Relaxed point defects in CaSi2B2O8 (Pnma)

Each is one defect in a periodic cell, named by the atoms that it adds and removes. Nearby atoms may have rearranged, and its site needn't be the most stable one. Unless it was free, the lattice is the bulk crystal's, which may come from another functional.

One interstitial Li atom (B32Ca16LiO128Si32, atomic moments summing to 0.5 μB), loosely relaxed in r2SCAN:
209
Lattice="8.0381 -7.7341 8.7725 -8.0381 -7.7341 8.7725 8.0381 -7.7341 -8.7725" pbc="T T T"
O 7.031 -8.069 -7.593
Si 7.614 -8.165 -6.078
O 8.156 -9.668 -5.82
Ca 4.937 -5.813 -5.06
O 6.486 -7.762 -4.988
O 9.58 -11.605 -3.784
O 5.488 -9.667 -3.772
B 6.092 -10.986 -3.684
B 6.092 -8.349 -3.684
O 5.025 -11.929 -3.213
O 5.026 -7.405 -3.213
O 7.217 -10.992 -2.753
O 7.216 -8.342 -2.752
Si 8.457 -12.024 -2.692
Si 4.453 -12.034 -1.694
Si 12.475 -12.036 -1.696
Si 4.453 -7.301 -1.694
Si 4.443 -4.297 -1.687
O 3.215 -10.988 -1.638
O 11.243 -10.993 -1.63
O 3.214 -8.347 -1.639
O 3.206 -3.259 -1.627
O 3.898 -13.534 -1.439
O 11.941 -13.537 -1.428
O 3.897 -5.801 -1.438
O 9.05 -11.929 -1.181
B 2.092 -10.998 -0.724
B 10.108 -10.985 -0.701
B 2.092 -8.336 -0.724
B 2.074 -3.252 -0.7
O 5.59 -11.644 -0.617
O 1.436 -9.667 -0.647
Ca 7.066 -9.668 -0.63
O 9.505 -9.667 -0.616
O 5.589 -7.692 -0.616
O 1.471 -1.933 -0.619
O 2.465 -15.494 0.603
O 10.505 -15.491 0.6
O 6.547 -13.545 0.632
O 10.51 -11.575 0.601
O 2.483 -11.475 0.617
O 2.484 -7.86 0.617
O 2.464 -3.841 0.604
B 5.956 -14.861 0.715
B 14.01 -14.859 0.702
Ca 0.961 -13.546 0.681
Ca 8.942 -13.521 0.682
B 5.936 -12.222 0.712
B 5.936 -7.114 0.713
Ca 0.962 -5.788 0.681
O 7.024 -15.802 1.189
O -0.992 -11.276 1.171
O 7.044 -11.31 1.178
O -0.993 -8.061 1.171
O 7.043 -8.027 1.178
O -1.006 -3.534 1.179
Li 1.468 -9.668 1.304
O 4.658 -9.668 1.488
O 4.827 -14.869 1.644
O 12.876 -14.861 1.628
O 4.792 -12.202 1.598
O 4.793 -7.134 1.6
Si 3.591 -15.902 1.698
Si 11.635 -15.897 1.686
Si 3.66 -10.991 1.721
Si 3.66 -8.345 1.722
Si 7.615 -15.9 2.701
O 0.864 -12.17 2.735
Si -0.423 -11.196 2.694
Si 7.611 -11.173 2.691
Si 7.612 -8.162 2.692
Si -0.423 -8.14 2.694
O 0.865 -7.166 2.734
Si -0.424 -3.438 2.694
O 0.808 -14.852 2.759
O 8.851 -14.861 2.759
O 8.856 -12.205 2.769
O 0.157 -9.668 2.84
O 0.807 -4.485 2.761
O 8.152 -9.668 2.939
O 8.158 -17.402 2.96
O 2.995 -15.805 3.208
O 11.052 -15.793 3.202
O 11.058 -11.276 3.204
O 2.995 -3.532 3.208
O 3.113 -11.325 3.26
O 3.113 -8.011 3.26
B 1.936 -14.863 3.694
B 9.985 -14.854 3.682
Ca 4.914 -13.477 3.675
B 1.993 -12.211 3.694
B 9.989 -12.213 3.687
B 1.993 -7.125 3.694
Ca 4.913 -5.857 3.675
Ca -3.101 -5.788 3.713
B 1.936 -4.473 3.695
O 6.485 -15.5 3.791
O 2.538 -13.55 3.797
O 10.588 -13.535 3.771
O -1.537 -11.559 3.794
O 6.482 -11.567 3.786
O -1.536 -7.777 3.794
O 6.484 -7.767 3.787
O 2.538 -5.786 3.798
O -1.553 -3.839 3.785
O 9.598 -19.356 4.987
O 5.497 -17.401 5.037
Ca 11.138 -17.402 5.044
O 1.54 -15.465 4.988
O 9.598 -15.446 4.987
O 1.551 -11.61 4.979
O 9.606 -11.621 4.991
O -2.543 -9.667 5.02
O 5.494 -9.667 5.026
O 1.55 -7.726 4.979
B 6.093 -18.731 5.093
Ca 3.091 -17.402 5.063
B 6.093 -16.072 5.093
B -1.941 -10.985 5.109
B 6.098 -10.986 5.093
Ca 3.115 -9.668 5.072
B -1.94 -8.35 5.11
B 6.098 -8.348 5.094
O 5.03 -19.67 5.567
O 5.031 -15.132 5.567
O -3 -11.932 5.571
O 5.041 -11.93 5.578
O -2.999 -7.402 5.571
O 5.042 -7.404 5.578
O -0.103 -13.534 5.816
O 7.937 -13.531 5.818
O -0.103 -5.8 5.815
O 7.232 -18.739 6.027
O 7.232 -16.063 6.028
O -0.808 -10.992 6.027
O 7.236 -10.991 6.015
O -0.809 -8.342 6.028
O 7.236 -8.342 6.016
Si 8.476 -19.772 6.078
Si 0.419 -15.045 6.081
Si 8.476 -15.031 6.078
Si 0.433 -12.029 6.076
Si 8.473 -12.027 6.076
Si 0.433 -7.305 6.076
O 3.205 -16.075 7.142
Si 4.437 -15.033 7.076
Si 4.447 -12.029 7.086
O 3.21 -10.992 7.146
O -4.832 -8.342 7.144
O 3.209 -8.342 7.145
Si -3.595 -7.304 7.086
Si 4.447 -7.305 7.086
O 3.903 -13.532 7.344
O 9.079 -19.687 7.594
O 1.013 -15.138 7.591
O 9.08 -15.115 7.594
O 1.015 -11.931 7.59
O 9.052 -11.929 7.594
O 1.016 -7.403 7.59
Ca 7.004 -17.402 8.022
B 2.071 -16.083 8.071
B 2.076 -10.988 8.071
Ca -0.926 -9.668 8.115
Ca 7.113 -9.668 8.093
B -5.963 -8.348 8.072
B 2.076 -8.346 8.071
O 5.571 -19.368 8.17
O 5.57 -15.436 8.17
O -2.472 -11.623 8.179
O 5.579 -11.626 8.173
O 1.472 -9.667 8.155
O -2.473 -7.713 8.18
O 5.578 -7.71 8.174
O 6.58 -21.273 9.392
O 2.473 -15.494 9.373
O -1.491 -13.525 9.404
O 6.58 -13.532 9.393
O 2.466 -11.578 9.373
B 5.972 -19.959 9.469
B 5.972 -14.846 9.47
Ca 0.904 -13.547 9.454
B -2.083 -12.21 9.487
B 5.973 -12.211 9.475
O -1.013 -11.269 9.961
O 4.144 -17.402 10.2
O -3.907 -9.668 10.207
O 4.136 -9.668 10.204
O 4.849 -19.94 10.405
O 4.849 -14.865 10.406
O -3.212 -12.201 10.415
O 4.838 -12.209 10.399
Si 3.603 -18.907 10.462
Si 3.603 -15.897 10.462
Si -4.448 -11.168 10.471
Si 3.597 -11.173 10.458
O 0.819 -14.865 11.54
O 0.813 -12.21 11.533
Si -0.424 -11.171 11.474
O 3.02 -15.794 11.977
O 3.015 -11.278 11.975
B 1.95 -14.856 12.459
O 2.55 -13.534 12.544
B 1.947 -12.215 12.455
O -1.554 -11.57 12.563
Ca 3.092 -17.402 13.838
O 1.568 -15.448 13.764
O -0.101 -13.537 14.591
Si 0.435 -15.041 14.849
O 1.015 -15.138 16.366

One interstitial P atom (B16Ca8O64PSi16, charge -3), loosely relaxed in r2SCAN:
105
Lattice="-8.0381 -7.7341 0 8.0381 -7.7341 0 0 -7.7341 8.7725" pbc="T T T"
O -1.571 -13.386 0.38
O -1.573 -5.951 0.38
B -2.122 -12.097 0.63
O 2.545 -11.666 0.583
O -5.543 -7.743 0.565
O 2.546 -7.672 0.582
B -2.122 -7.241 0.631
O 2.494 -3.859 0.566
Ca 0.841 -13.607 0.734
B 6.03 -6.998 0.656
Ca 0.84 -5.729 0.736
B -2.009 -4.604 0.657
O -0.772 -15.364 1.101
O -0.774 -3.972 1.104
O -1.022 -11.218 1.167
O 4.082 -9.668 1.239
O -1.021 -8.118 1.167
O -3.204 -12.16 1.567
Si 3.668 -11.172 1.648
O -3.924 -9.669 1.596
Si 3.669 -8.163 1.648
O -3.204 -7.176 1.569
O 4.921 -7.125 1.648
O -3.119 -4.478 1.649
Si -4.499 -11.181 1.74
Si -4.498 -8.157 1.739
O 6.619 -9.67 2.237
Si -0.406 -16.013 2.636
Si -0.405 -3.324 2.639
O 0.855 -12.085 2.703
Si -0.455 -11.16 2.687
Si -0.455 -8.179 2.686
O 0.856 -7.254 2.702
O 0.807 -14.641 2.85
P -6.856 -9.669 2.909
O 0.806 -4.699 2.851
O 0.027 -9.669 3.021
O 3.053 -11.159 3.161
O 3.054 -8.178 3.162
O -4.892 -11.595 3.257
O -4.892 -7.743 3.256
B 1.93 -14.657 3.712
Ca 4.932 -13.56 3.698
Ca -3.106 -13.513 3.697
B -6.108 -12.415 3.714
B 1.957 -12.068 3.663
B 1.957 -7.269 3.663
O -1.453 -15.381 3.812
O 2.56 -13.339 3.846
O 6.583 -11.691 3.812
O -1.554 -11.62 3.784
O -1.553 -7.717 3.785
O 2.559 -5.999 3.847
O 1.508 -11.461 4.949
O -2.564 -9.668 4.933
O 1.508 -7.878 4.948
O -2.432 -17.402 4.953
B -1.857 -16.058 5.021
B 6.181 -11.013 5.021
Ca -5.028 -9.669 4.975
Ca 3.209 -9.669 5.042
O 1.668 -15.26 5.059
O -6.369 -11.811 5.06
B -1.952 -10.979 5.089
B -1.951 -8.357 5.089
O -2.993 -15.175 5.539
O 5.043 -11.894 5.539
O 5.044 -15.14 5.579
O -2.995 -11.93 5.579
O -0.089 -13.474 5.844
O -0.089 -5.863 5.843
O -0.752 -18.767 6.01
O -0.751 -16.039 6.009
O -0.841 -10.965 6.016
O -0.84 -8.371 6.017
Si 0.468 -19.829 6.086
Si 0.469 -14.976 6.087
Si 0.423 -11.952 6.062
Si 0.424 -7.384 6.062
O -4.846 -16.078 7.093
O 3.225 -16.058 7.142
Si -3.569 -15.093 7.052
Si 4.479 -15.038 7.097
Si -3.559 -12.034 7.097
Si 4.468 -11.979 7.052
O -4.814 -11.015 7.143
O 3.192 -10.994 7.093
O -4.024 -13.568 7.355
O 4.014 -13.504 7.354
O 1.01 -19.647 7.62
O -6.998 -15.151 7.561
O 1.012 -15.157 7.619
O 1.039 -11.92 7.563
Ca -0.832 -17.403 8.028
O -2.504 -19.156 8.138
B 2.115 -18.749 8.095
B -5.959 -16.086 8.054
B 2.115 -16.056 8.094
O -2.504 -15.651 8.139
B 2.079 -10.985 8.054
O 1.485 -9.668 8.141
O 1.547 -17.402 8.235
O 5.584 -15.471 8.202
O -2.455 -11.599 8.203
Ca -0.913 -9.668 8.593

One interstitial P atom (B16Ca8O64PSi16, charge -1), loosely relaxed in r2SCAN:
105
Lattice="-8.0381 -7.7341 0 8.0381 -7.7341 0 0 -7.7341 8.7725" pbc="T T T"
O 2.887 -5.799 0.054
O -1.508 -5.8 0.472
O -1.533 -13.535 0.559
O 2.508 -11.588 0.567
O -5.53 -7.75 0.567
Ca 0.872 -13.535 0.687
B -2.094 -12.196 0.66
O 2.359 -8.266 0.697
B -2.072 -7.117 0.669
B 5.945 -7.14 0.66
Ca 0.845 -5.805 0.696
B -2.073 -4.483 0.67
O 2.359 -3.332 0.698
O -0.972 -11.313 1.158
O -0.98 -8.018 1.168
O 7.067 -8.022 1.158
O -0.981 -3.582 1.168
O -3.229 -12.154 1.575
O 4.298 -9.73 1.557
O -3.738 -9.606 1.558
O 4.81 -7.182 1.576
O -3.177 -7.082 1.616
O -3.178 -4.52 1.617
Si 3.636 -11.201 1.673
Si -4.431 -11.073 1.695
Si 3.607 -8.262 1.695
Si -4.401 -8.135 1.673
Si -0.406 -15.875 2.675
Si -0.407 -11.196 2.676
Si -0.403 -8.171 2.679
O 0.836 -7.135 2.742
O 0.835 -4.468 2.741
Si -0.404 -3.432 2.678
O 0.846 -14.858 2.754
O 0.844 -12.213 2.756
O 0.106 -17.387 2.929
O 0.106 -9.684 2.929
O -4.989 -11.294 3.218
O 3.032 -11.29 3.181
O -5.005 -8.045 3.182
O 3.05 -8.042 3.218
Ca -3.137 -13.535 3.621
B 1.98 -14.859 3.683
Ca 4.959 -13.535 3.745
B -6.083 -12.212 3.679
B 1.98 -12.211 3.684
B 1.956 -7.124 3.68
O -1.529 -15.431 3.752
O 2.572 -13.535 3.777
O -1.531 -11.638 3.752
O 6.506 -11.557 3.775
O -1.532 -7.78 3.776
O 2.536 -5.801 3.806
O -2.497 -17.334 4.964
O 1.605 -15.479 4.978
O -6.511 -11.602 4.958
O 1.605 -11.591 4.979
Ca -4.92 -9.703 5.043
O -2.498 -9.735 4.966
Ca 3.118 -9.634 5.043
O 1.528 -7.733 4.959
B -1.892 -16.018 5.062
B -1.893 -11.052 5.063
B 6.112 -10.928 5.062
B -1.926 -8.408 5.063
O 4.996 -15.273 5.528
O 4.996 -11.796 5.528
O -2.949 -15.082 5.554
O -2.95 -11.988 5.555
O -0.166 -5.801 5.683
O 0.016 -13.535 5.945
Si 0.407 -19.791 6.039
O -0.804 -18.717 6.013
O -0.769 -16.037 5.981
O -0.769 -11.033 5.981
O -0.803 -8.352 6.014
Si 0.407 -7.278 6.04
Si 0.521 -15.064 6.114
Si 0.521 -12.006 6.115
O -4.856 -15.937 7.054
Si 4.433 -15.233 7.066
Si -3.54 -15.027 7.064
Si -3.541 -12.044 7.064
Si 4.433 -11.837 7.066
O -4.858 -11.134 7.054
O 3.271 -16.375 7.228
O 3.271 -10.696 7.228
P 3.171 -13.535 7.274
O -3.999 -13.535 7.427
O 1.031 -19.849 7.544
O -7.005 -14.954 7.543
O 1.038 -15.333 7.63
O 1.037 -11.738 7.631
B 2.063 -18.869 7.991
O 1.39 -17.605 7.983
B -5.974 -15.936 7.99
O 1.39 -9.464 7.979
O -2.425 -19.272 8.15
Ca -0.916 -17.374 8.074
B 2.069 -16.334 8.093
O 5.613 -15.531 8.15
B 2.068 -10.736 8.092
Ca -0.917 -9.696 8.072
O -2.472 -15.531 8.175
O -2.474 -11.538 8.176

One interstitial P atom (B16Ca8O64PSi16, charge +1), loosely relaxed in r2SCAN:
105
Lattice="-8.0381 -7.7341 0 8.0381 -7.7341 0 0 -7.7341 8.7725" pbc="T T T"
O -1.511 -5.801 0.544
B -2.014 -12.223 0.613
O 2.509 -11.537 0.59
O -5.532 -7.8 0.59
B 6.029 -7.114 0.609
O -1.435 -13.536 0.71
Ca 1.04 -13.533 0.692
O 2.399 -7.97 0.679
B -2.076 -7.12 0.711
Ca 0.805 -5.8 0.729
B -2.074 -4.482 0.712
O 2.393 -3.622 0.681
P 3.633 -5.803 0.95
O -1.106 -11.242 1.166
O 6.932 -8.096 1.167
O -0.972 -8.012 1.189
O -0.967 -3.591 1.187
O -3.803 -9.652 1.546
O 4.236 -9.683 1.543
O -3.316 -12.257 1.55
O 4.722 -7.082 1.554
O 4.856 -12.223 1.663
Si 3.625 -11.187 1.71
Si -4.413 -8.148 1.708
O -3.184 -7.11 1.663
Si -4.518 -11.059 1.788
Si 3.517 -8.279 1.791
Si -0.461 -15.886 2.681
O 0.788 -14.867 2.726
O 0.789 -12.2 2.727
Si -0.462 -11.185 2.68
Si -0.404 -8.168 2.708
Si -0.402 -3.433 2.708
O 0.843 -7.134 2.792
O 0.843 -4.467 2.795
O 0.101 -17.379 2.919
O 0.095 -9.691 2.925
O 2.984 -11.26 3.196
O -5.057 -8.075 3.193
O -4.986 -11.316 3.302
O 3.05 -8.024 3.306
B 1.934 -14.852 3.656
O 2.543 -13.535 3.682
B 1.935 -12.218 3.656
O -1.589 -15.446 3.762
Ca 4.949 -13.533 3.762
B -6.127 -12.226 3.787
O -1.588 -11.629 3.763
O 6.513 -11.547 3.801
O -1.523 -7.781 3.804
B 1.91 -7.112 3.786
Ca -3.179 -13.532 3.879
O -5.57 -13.536 4.028
O -2.531 -17.343 4.987
O 1.575 -15.409 4.983
O 1.576 -11.661 4.983
O -6.552 -11.541 5.015
O -2.529 -9.726 4.981
O 1.481 -7.796 5.013
B -1.926 -16.043 5.089
B -1.926 -11.026 5.087
B 6.096 -10.93 5.082
Ca 3.097 -9.704 5.096
Ca -4.941 -9.633 5.092
B -1.941 -8.405 5.081
O 4.989 -15.258 5.499
O 4.992 -11.816 5.496
O -2.967 -15.095 5.608
O -2.97 -11.968 5.61
O -0.133 -5.8 5.811
O -0.1 -13.533 5.866
O -0.781 -16.06 5.996
O -0.783 -11.009 5.996
Si 0.386 -19.759 6.104
O -0.847 -18.714 6.064
Si 0.457 -15.028 6.091
Si 0.458 -12.039 6.091
O -0.853 -8.352 6.069
Si 0.385 -7.31 6.105
O 3.78 -13.533 6.836
Si 4.399 -15.013 6.988
Si 4.403 -12.054 6.986
O -4.842 -16.046 7.108
Si -3.583 -15.037 7.11
Si -3.583 -12.033 7.113
O -4.839 -11.02 7.111
O 3.229 -16.102 7.204
O 3.231 -10.968 7.209
O -4.096 -13.535 7.418
O 1.01 -19.709 7.612
O 1.04 -15.159 7.611
O -7.027 -15.09 7.612
O 1.039 -11.91 7.612
B 2.073 -18.747 8.04
B -5.967 -16.055 8.038
O -2.464 -19.523 8.096
Ca -0.93 -17.356 8.072
O 1.436 -17.446 8.071
B 2.059 -16.147 8.069
O 5.569 -15.282 8.097
B 2.057 -10.921 8.069
Ca -0.929 -9.714 8.072
O 1.433 -9.621 8.063
O -2.489 -15.507 8.212
O -2.487 -11.562 8.213

One interstitial P atom (B16Ca8O64PSi16, charge +3), loosely relaxed in r2SCAN:
105
Lattice="-8.0381 -7.7341 0 8.0381 -7.7341 0 0 -7.7341 8.7725" pbc="T T T"
B -1.652 -12.214 0.418
B 6.388 -7.121 0.417
O -1.56 -5.8 0.415
O 2.514 -11.454 0.573
O -5.525 -7.881 0.574
B -2.11 -7.111 0.64
Ca 0.729 -5.801 0.585
B -2.111 -4.49 0.639
O -1.334 -13.535 0.692
Ca 1.297 -13.535 0.714
O 2.273 -8.116 0.704
O 2.274 -3.486 0.704
O -0.995 -7.988 1.141
O -0.997 -3.612 1.141
O -1.014 -11.254 1.159
O 7.026 -8.08 1.158
O -3.745 -9.657 1.563
O 4.294 -9.678 1.561
O -3.194 -7.082 1.606
O -3.194 -4.519 1.607
Si 3.655 -11.181 1.689
Si -4.383 -8.153 1.69
O -3.708 -12.339 1.85
Si -4.659 -10.933 1.814
Si 3.379 -8.402 1.815
O 4.335 -6.998 1.845
P 3.269 -5.804 1.771
Si -0.389 -15.917 2.689
O 0.833 -14.875 2.728
O 0.832 -12.194 2.728
Si -0.389 -11.151 2.688
Si -0.475 -8.144 2.671
Si -0.479 -3.455 2.671
O 0.763 -7.103 2.796
O 0.761 -4.495 2.796
O 0.097 -17.43 2.898
O 0.098 -9.639 2.898
O 3.034 -11.28 3.185
O -5.003 -8.055 3.186
O -5.263 -11.03 3.316
O 2.776 -8.306 3.316
O 2.748 -5.804 3.411
O -1.55 -15.529 3.745
B 1.98 -14.855 3.657
O 2.569 -13.534 3.69
Ca 4.957 -13.535 3.72
B 1.98 -12.214 3.657
B -6.191 -12.094 3.698
O -1.549 -11.54 3.746
B 1.855 -7.231 3.697
O 6.439 -11.564 3.773
O -1.598 -7.773 3.772
Ca -2.721 -13.538 3.964
O -2.538 -17.396 5.027
O 1.609 -15.41 4.982
O 1.608 -11.658 4.981
O -2.537 -9.673 5.029
B -1.924 -16.1 5.087
O -6.479 -11.963 5.059
B -1.923 -10.97 5.088
B 6.1 -10.977 5.084
Ca 3.133 -9.778 5.142
Ca -4.908 -9.553 5.143
B -1.936 -8.358 5.083
O 1.564 -7.365 5.058
O 5.015 -15.16 5.584
O -2.967 -15.133 5.568
O -2.967 -11.935 5.569
O 5.014 -11.911 5.583
O -0.107 -13.535 5.8
O -0.785 -18.707 5.989
O -0.773 -16.065 5.978
O -0.773 -11.006 5.98
O -0.781 -8.363 5.986
O -0.381 -5.801 6.008
Si 0.358 -19.837 6.136
Si 0.465 -15.032 6.061
Si 0.466 -12.04 6.062
Si 0.361 -7.231 6.134
O -4.877 -16.042 7.054
Si -3.61 -15.048 7.06
Si 4.448 -15.019 7.086
Si -3.611 -12.025 7.062
Si 4.447 -12.05 7.084
O -4.876 -11.028 7.053
O 3.276 -16.09 7.282
O 3.274 -10.98 7.28
O -4.106 -13.536 7.357
O 3.9 -13.534 7.395
O 0.997 -19.734 7.636
O -7.041 -15.069 7.636
O 1.054 -15.136 7.581
O 1.052 -11.933 7.581
O 1.406 -17.448 7.933
O 1.405 -9.622 7.934
B 2.053 -18.734 7.997
Ca -0.922 -17.284 8.017
B -5.986 -16.069 7.998
Ca -0.922 -9.783 8.019
B 2.035 -16.162 8.067
O 5.665 -15.338 8.15
B 2.033 -10.908 8.067
O -2.377 -19.465 8.152
O -2.53 -15.531 8.169
O -2.531 -11.538 8.168

One interstitial P atom (B16Ca8O64PSi16, charge -2, atomic moments summing to 0.7 μB), loosely relaxed in r2SCAN:
105
Lattice="-8.0381 -7.7341 0 8.0381 -7.7341 0 0 -7.7341 8.7725" pbc="T T T"
O -1.565 -13.534 0.601
O 2.509 -11.7 0.601
O -5.529 -7.635 0.602
O -1.456 -5.8 0.593
Ca 0.843 -13.534 0.695
B -2.137 -12.196 0.703
O 2.391 -7.89 0.698
B -2.07 -7.115 0.744
B 5.901 -7.139 0.703
Ca 0.966 -5.8 0.685
B -2.07 -4.486 0.743
O 2.391 -3.711 0.698
O -1.016 -11.308 1.211
O -1.015 -8.061 1.228
O 7.022 -8.026 1.211
O -1.015 -3.539 1.227
O 4.118 -9.713 1.498
O -3.92 -9.622 1.498
O -3.244 -12.181 1.683
O 4.862 -12.236 1.675
Si 3.605 -11.235 1.713
Si -4.469 -11.124 1.747
Si 3.569 -8.211 1.747
Si -4.433 -8.1 1.713
O 4.793 -7.153 1.683
O -3.176 -7.098 1.676
Si -0.428 -15.841 2.72
O 0.849 -14.858 2.742
O 0.849 -12.212 2.743
Si -0.428 -11.228 2.72
Si -0.454 -8.173 2.748
Si -0.454 -3.429 2.747
O 0.798 -7.145 2.788
O 0.797 -4.456 2.787
O 0.023 -17.37 3.012
O 0.024 -9.699 3.012
O 3.001 -11.282 3.217
O -5.037 -8.053 3.217
O -5.033 -11.282 3.274
O 3.005 -8.054 3.274
B 1.957 -14.856 3.703
Ca -3.166 -13.535 3.707
B -6.131 -12.195 3.744
B 1.957 -12.214 3.703
B 1.907 -7.14 3.744
O -1.479 -15.278 3.818
O 2.547 -13.535 3.802
O -1.48 -11.791 3.818
O 6.479 -11.598 3.853
O -1.559 -7.738 3.853
O 2.48 -5.8 3.869
Ca 4.933 -13.535 4.179
O -2.432 -17.244 4.798
O -2.432 -9.826 4.799
O 1.535 -15.478 4.985
O -6.563 -11.564 5.008
O 1.535 -11.591 4.985
O 1.475 -7.771 5.009
B -1.886 -15.96 5.071
B -1.886 -11.109 5.071
B 6.042 -10.852 5.075
Ca 3.187 -9.715 5.133
Ca -4.851 -9.62 5.134
B -1.996 -8.483 5.076
O 4.807 -15.583 5.534
O 4.807 -11.486 5.534
O -2.988 -15.085 5.603
O -2.988 -11.986 5.603
O -0.113 -5.8 5.734
O -0.807 -16.036 6.028
O -0.063 -13.534 5.973
O -0.807 -11.034 6.027
Si 0.351 -19.759 6.085
O -0.898 -18.718 6.072
Si 0.479 -15.053 6.14
Si 0.479 -12.016 6.14
O -0.898 -8.351 6.073
Si 0.351 -7.31 6.086
O 5.286 -13.534 6.676
O -4.878 -15.966 7.125
Si -3.572 -15.028 7.118
Si 4.431 -15.035 7.083
Si -3.572 -12.042 7.118
Si 4.431 -12.034 7.083
O -4.877 -11.104 7.125
P 2.9 -13.534 7.17
O 3.242 -16.307 7.285
O 3.241 -10.763 7.285
O -4.062 -13.535 7.445
O 0.965 -19.744 7.598
O -7.073 -15.058 7.598
O 0.957 -15.35 7.663
O 0.956 -11.719 7.663
B 2.06 -18.833 8.089
Ca -0.927 -17.393 8.137
B 2.103 -16.247 8.142
B -5.978 -15.97 8.09
B 2.102 -10.822 8.142
Ca -0.927 -9.676 8.137
O -2.472 -15.486 8.217
O -2.473 -11.583 8.217
O -2.541 -19.248 8.255
O 1.453 -17.546 8.257
O 5.497 -15.554 8.255
O 1.453 -9.523 8.258

One interstitial P atom (B16Ca8O64PSi16, atomic moments summing to 0.6 μB), loosely relaxed in r2SCAN:
105
Lattice="-8.0381 -7.7341 0 8.0381 -7.7341 0 0 -7.7341 8.7725" pbc="T T T"
O 2.958 -5.8 0.15
O -1.542 -13.535 0.544
O -1.514 -5.8 0.463
O 2.49 -11.569 0.569
O -5.548 -7.768 0.569
Ca 0.879 -13.535 0.686
B -2.085 -12.195 0.682
O 2.383 -8.234 0.67
B -2.083 -7.119 0.659
B 5.953 -7.141 0.682
Ca 0.803 -5.804 0.698
B -2.083 -4.482 0.66
O 2.383 -3.365 0.67
O -0.97 -11.321 1.17
O -0.98 -8.014 1.158
O 7.069 -8.014 1.17
O -0.981 -3.586 1.157
O -3.227 -12.154 1.58
O 4.295 -9.731 1.55
O -3.742 -9.604 1.55
O 4.811 -7.181 1.58
O -3.185 -7.081 1.607
O -3.185 -4.52 1.608
Si 3.629 -11.201 1.67
Si -4.427 -11.068 1.697
Si 3.611 -8.267 1.697
Si -4.409 -8.135 1.67
Si -0.4 -15.875 2.687
Si -0.4 -11.196 2.687
Si -0.406 -8.172 2.67
O 0.83 -7.131 2.727
O 0.83 -4.472 2.727
Si -0.407 -3.43 2.67
O 0.849 -14.855 2.769
O 0.847 -12.216 2.77
O 0.114 -17.39 2.925
O 0.114 -9.681 2.925
O -5 -11.291 3.208
O 3.035 -11.29 3.182
O -5.002 -8.045 3.183
O 3.039 -8.044 3.209
Ca -3.134 -13.535 3.643
B 1.988 -14.857 3.686
Ca 4.97 -13.535 3.71
B -6.091 -12.218 3.668
B 1.987 -12.213 3.686
B 1.947 -7.117 3.669
O -1.526 -15.442 3.766
O 2.583 -13.535 3.794
O -1.527 -11.627 3.766
O 6.499 -11.552 3.766
O -1.539 -7.784 3.766
O 2.535 -5.801 3.787
O -6.52 -11.614 4.95
O -2.51 -17.344 4.976
O 1.623 -15.468 4.992
O 1.623 -11.602 4.993
Ca -4.946 -9.731 5.011
O -2.51 -9.726 4.977
Ca 3.092 -9.605 5.012
O 1.519 -7.721 4.95
B -1.905 -16.027 5.07
B -1.906 -11.043 5.071
B 6.12 -10.928 5.05
B -1.918 -8.408 5.051
O 5.003 -15.248 5.532
O 5.003 -11.822 5.532
O -2.961 -15.092 5.556
O -2.961 -11.978 5.556
O -0.179 -5.801 5.695
O 0.034 -13.535 5.919
Si 0.401 -19.793 6.038
O -0.809 -18.716 6.006
O -0.774 -16.044 5.998
O -0.774 -11.026 5.998
O -0.808 -8.354 6.006
Si 0.401 -7.277 6.038
Si 0.507 -15.069 6.098
Si 0.507 -12.002 6.099
O -4.874 -15.944 7.056
Si 4.463 -15.339 7.054
Si -3.559 -15.029 7.064
Si -3.56 -12.041 7.064
Si 4.464 -11.731 7.054
O -4.875 -11.126 7.055
O 3.257 -16.391 7.192
O 3.257 -10.68 7.192
O -4.015 -13.535 7.422
O 1.013 -19.83 7.548
O -7.024 -14.973 7.548
P 3.381 -13.537 7.472
O 1.095 -15.265 7.603
O 1.095 -11.806 7.604
B 2.047 -18.854 7.992
O 1.373 -17.578 7.98
B -5.991 -15.95 7.992
O 1.373 -9.492 7.978
Ca -0.924 -17.376 8.088
B 2.063 -16.323 8.082
B 2.062 -10.748 8.082
Ca -0.924 -9.694 8.088
O -2.423 -19.255 8.159
O -2.486 -15.535 8.171
O 5.615 -15.548 8.159
O -2.487 -11.534 8.172
